Relaxed point defects in V6C5 (P3112)

Each is one defect in a periodic cell, named by the atoms that it adds and removes. Nearby atoms may have rearranged, and its site needn't be the most stable one. Unless it was free, the lattice is the bulk crystal's, which may come from another functional.

Mn in place of one V atom (C45MnV53, net moment 2.9 μB), relaxed in r2SCAN:
99
Lattice="-7.6242 -4.4018 0 7.6242 -4.4018 0 0 0 14.3" pbc="T T T"
C 1.678 -7.834 -0.001
C -0.845 -6.352 0.005
C 4.238 -6.353 0.001
C -3.366 -4.874 0.001
C 1.719 -4.873 0
C 6.802 -4.875 -0.001
C -0.863 -3.429 0
C 4.218 -3.431 0
C 1.697 -1.951 0
V -1.634 -4.989 1.084
V 3.454 -4.997 1.089
V 0.911 -0.594 1.086
V -4.169 -6.225 1.174
V 0.92 -6.218 1.181
V -4.377 -3.422 1.168
V 0.71 -3.413 1.159
V 5.783 -3.416 1.17
V -1.619 -1.827 1.179
C -2.535 -6.346 2.384
C 2.539 -6.342 2.385
C -5.083 -4.877 2.381
C 0.001 -4.886 2.383
C 5.084 -4.876 2.385
C 0 -1.94 2.381
Mn -0.905 -6.263 3.577
V 4.161 -6.232 3.588
V -5.784 -3.427 3.608
V -0.712 -3.427 3.597
V 4.373 -3.422 3.601
V 1.621 -1.83 3.585
V -3.448 -4.992 3.681
V 1.627 -5.001 3.682
V -0.915 -0.603 3.683
C -4.231 -6.357 4.766
C 0.845 -6.364 4.762
C -1.72 -4.877 4.767
C 3.362 -4.88 4.768
C -4.213 -3.435 4.771
C 0.86 -3.439 4.765
C 5.949 -3.44 4.762
C -1.701 -1.954 4.769
C 0.824 -0.477 4.766
V 0.065 -7.716 5.86
V -2.466 -6.484 5.922
V 2.62 -6.48 5.941
V -5.229 -4.892 5.946
V -0.158 -4.891 5.936
V -2.487 -3.302 5.861
V 2.605 -3.314 5.853
V 0.072 -2.081 5.931
V 4.931 -4.9 5.953
C -0.858 -6.367 7.146
C -0.863 -3.433 7.149
C 4.22 -3.432 7.149
C 1.683 -1.965 7.148
C -5.943 -3.434 7.151
C -3.4 -1.964 7.155
V -1.763 -7.706 8.365
V 0.776 -6.487 8.356
V -6.651 -4.896 8.443
V -1.567 -4.895 8.444
V 3.514 -4.895 8.447
V -4.305 -3.305 8.369
V 0.778 -3.306 8.365
V -1.764 -2.084 8.356
V 3.318 -2.084 8.352
C 0 -7.854 9.533
C -2.542 -6.34 9.532
C 2.541 -6.34 9.534
C -5.085 -4.895 9.533
C -0.001 -4.896 9.532
C 5.082 -4.895 9.534
C -2.541 -3.452 9.534
C 2.542 -3.452 9.532
C 0.001 -1.939 9.532
V -3.516 -4.894 10.621
V 1.566 -4.894 10.621
V 6.649 -4.893 10.621
V 1.762 -7.705 10.699
V -0.776 -6.486 10.712
V -0.778 -3.302 10.699
V 4.304 -3.302 10.698
V -3.316 -2.083 10.714
V 1.766 -2.085 10.711
C -1.68 -7.833 11.917
C -4.224 -6.364 11.917
C 0.858 -6.364 11.917
C -4.222 -3.432 11.917
C 0.862 -3.432 11.916
C -1.682 -1.962 11.917
V -2.611 -6.476 13.134
V 2.469 -6.476 13.135
V -4.935 -4.888 13.121
V 0.145 -4.887 13.121
V 5.23 -4.886 13.124
V -0.071 -2.075 13.133
V -0.062 -7.711 13.217
V -2.603 -3.31 13.214
V 2.48 -3.31 13.213

Mn in place of one C atom (C44MnV54, net moment 0.6 μB), relaxed in r2SCAN:
99
Lattice="-7.6242 -4.4018 0 7.6242 -4.4018 0 0 0 14.3" pbc="T T T"
V -4.191 -6.3 1.086
V -1.639 -5.024 1.063
V 3.438 -4.999 1.063
V 5.806 -3.458 1.123
V 0.897 -0.612 1.068
V 0.911 -6.239 1.172
V -4.381 -3.443 1.17
V 0.686 -3.435 1.17
V -1.634 -1.842 1.172
C -2.499 -6.452 2.287
C -5.143 -4.917 2.326
C 2.524 -6.345 2.378
C -0.028 -4.876 2.383
C 5.088 -4.863 2.35
C -0.032 -1.951 2.38
V -3.477 -5.195 3.342
V 4.151 -6.159 3.517
V -0.942 -6.215 3.596
V -5.844 -3.426 3.583
V -0.782 -3.419 3.616
V 4.367 -3.443 3.586
V 1.581 -1.836 3.588
V 1.611 -5 3.675
V -0.937 -0.599 3.685
C 3.344 -1.948 4.712
C -1.697 -7.812 4.772
C 0.834 -6.351 4.767
C 3.347 -4.864 4.764
C -1.852 -4.8 4.767
Mn -3.695 -3.736 4.767
C 0.834 -3.428 4.761
C -1.724 -1.922 4.821
C 0.803 -0.466 4.769
V 2.592 -3.29 5.849
V 0.053 -7.699 5.858
V -2.513 -6.417 5.917
V -0.172 -4.88 5.937
V 4.921 -4.853 5.945
V 0.082 -2.061 5.947
V 2.586 -6.432 5.95
V -5.298 -4.917 6.016
V -2.322 -3.195 6.192
C 1.675 -7.817 7.155
C -0.874 -6.342 7.15
C 4.228 -6.293 7.207
C -0.745 -3.414 7.246
C 4.214 -3.399 7.153
C 1.673 -1.975 7.183
V -1.765 -7.681 8.363
V 0.776 -6.473 8.362
V -4.291 -3.288 8.363
V 0.815 -3.299 8.41
V 3.32 -2.065 8.361
V -1.722 -2.024 8.447
V -6.659 -4.88 8.47
V -1.551 -4.872 8.471
V 3.52 -4.873 8.465
C 0.003 -7.841 9.537
C -2.536 -6.325 9.538
C 2.549 -6.331 9.54
C -5.079 -4.879 9.541
C 0.013 -4.893 9.554
C 5.087 -4.873 9.555
C -2.53 -3.433 9.563
C 2.561 -3.435 9.562
C 0.022 -1.928 9.571
V -3.509 -4.884 10.623
V 1.579 -4.889 10.632
V 6.66 -4.882 10.635
V 1.769 -7.698 10.699
V -0.769 -6.481 10.718
V -0.771 -3.303 10.723
V 4.312 -3.294 10.7
V -3.317 -2.074 10.728
V 1.768 -2.071 10.726
C -1.675 -7.835 11.913
C -4.219 -6.363 11.913
C 0.863 -6.367 11.917
C -4.223 -3.431 11.917
C 0.866 -3.436 11.92
C -1.682 -1.968 11.92
V -2.608 -6.484 13.111
V 2.468 -6.487 13.135
V -4.945 -4.894 13.105
V 0.145 -4.897 13.115
V 5.219 -4.898 13.108
V -0.074 -2.087 13.134
V -0.059 -7.726 13.201
V -2.608 -3.323 13.21
V 2.475 -3.327 13.198
C -0.839 -6.369 14.279
C -3.375 -4.896 14.27
C 1.709 -4.886 14.296
C 4.222 -3.457 14.263
C -5.95 -3.444 14.293
C -0.874 -3.445 14.295
C -3.397 -1.966 14.293
C 1.681 -1.969 14.279
C -0.827 -0.5 14.272
